Relaxed surfaces of CdGeP2 (I-42d)

Miller indices refer to the conventional cell with roughly a = 5.8 Å, c = 10.9 Å. A slab's termination, or an adsorbate's site, needn't be the most stable one. Unless it was free, the lattice is the bulk crystal's, which may come from another functional.

A (110) slab with O added as an adsorbate (4 Cd, 4 Ge, 1 O and 8 P atoms), relaxed in r2SCAN with the first 8 atoms held:
17
Lattice="6.7754 0 0 -1.8773 6.5101 0 0 0 20.763" pbc="T T F"
P 2.734 5.806 5.614
P -0.046 2.307 6.065
Cd 2.266 3.448 6.416
Ge 6.468 0.045 6.558
Cd 1.715 6.465 7.94
P -0.714 5.545 8.012
Ge -0.853 3.193 8.06
P 3.698 2.489 8.285
P 0.295 2.477 9.988
Ge 2.522 3.199 10.159
P 2.648 5.548 10.234
Cd -1.675 6.435 10.343
Ge 3.082 0.027 11.724
Cd -0.911 3.519 11.968
P 3.464 2.371 12.203
P -0.667 5.89 12.711
O 2.515 2.782 13.294

A (110) slab with S added as an adsorbate (4 Cd, 4 Ge, 8 P and 1 S atoms), relaxed in r2SCAN with the first 8 atoms held:
17
Lattice="6.7754 0 0 -1.8773 6.5101 0 0 0 20.763" pbc="T T F"
P 2.734 5.806 5.614
P -0.046 2.307 6.065
Cd 2.266 3.448 6.416
Ge 6.468 0.045 6.558
Cd 1.715 6.465 7.94
P -0.714 5.545 8.012
Ge -0.853 3.193 8.06
P 3.698 2.489 8.285
P 0.319 2.537 10
Ge 2.558 3.216 10.226
Cd -1.696 6.449 10.198
P 2.621 5.579 10.264
Ge 3.025 0.065 11.761
Cd 5.774 2.474 12.188
P 3.227 2.314 12.271
P -0.788 5.621 12.5
S 0.06 0.529 13.594

A (110) slab with S added as an adsorbate (4 Cd, 4 Ge, 8 P and 1 S atoms), relaxed in r2SCAN with the first 8 atoms held:
17
Lattice="6.7754 0 0 -1.8773 6.5101 0 0 0 20.763" pbc="T T F"
P 2.734 5.806 5.614
P -0.046 2.307 6.065
Cd 2.266 3.448 6.416
Ge 6.468 0.045 6.558
Cd 1.715 6.465 7.94
P -0.714 5.545 8.012
Ge -0.853 3.193 8.06
P 3.698 2.489 8.285
P 0.286 2.55 10.031
Ge 2.533 3.221 10.219
P 2.67 5.57 10.196
Cd -1.671 6.509 10.23
Ge 3.209 0.119 11.791
Cd 5.537 3.549 11.836
P 3.28 2.384 12.248
P -0.777 5.882 12.764
S 1.175 5.461 13.656

A (110) slab with S added as an adsorbate (4 Cd, 4 Ge, 8 P and 1 S atoms), relaxed in r2SCAN with the first 8 atoms held:
17
Lattice="6.7754 0 0 -1.8773 6.5101 0 0 0 20.763" pbc="T T F"
P 2.734 5.806 5.614
P -0.046 2.307 6.065
Cd 2.266 3.448 6.416
Ge 6.468 0.045 6.558
Cd 1.715 6.465 7.94
P -0.714 5.545 8.012
Ge -0.853 3.193 8.06
P 3.698 2.489 8.285
P 0.359 2.364 9.907
Ge 2.525 3.251 10.136
P 2.622 5.599 10.203
Cd -1.669 6.288 10.432
Ge 1.152 6.462 11.803
Cd -0.56 3.198 12.108
P 2.647 2.195 12.236
P -0.686 5.587 12.752
S 4.5 1.512 13.11

A (110) slab (4 Cd, 4 Ge and 8 P atoms), relaxed in r2SCAN with the first 8 atoms held:
16
Lattice="6.7754 0 0 -1.8773 6.5101 0 0 0 20.763" pbc="T T F"
P 2.734 5.806 5.614
P -0.046 2.307 6.065
Cd 2.266 3.448 6.416
Ge 6.468 0.045 6.558
Cd 1.715 6.465 7.94
P -0.714 5.545 8.012
Ge -0.853 3.193 8.06
P 3.698 2.489 8.285
P 0.31 2.484 9.977
Ge 2.534 3.19 10.204
P 2.672 5.543 10.248
Cd -1.67 6.454 10.32
Ge 3.082 0.042 11.706
Cd 5.652 3.448 11.842
P 3.344 2.304 12.199
P -0.655 5.805 12.649
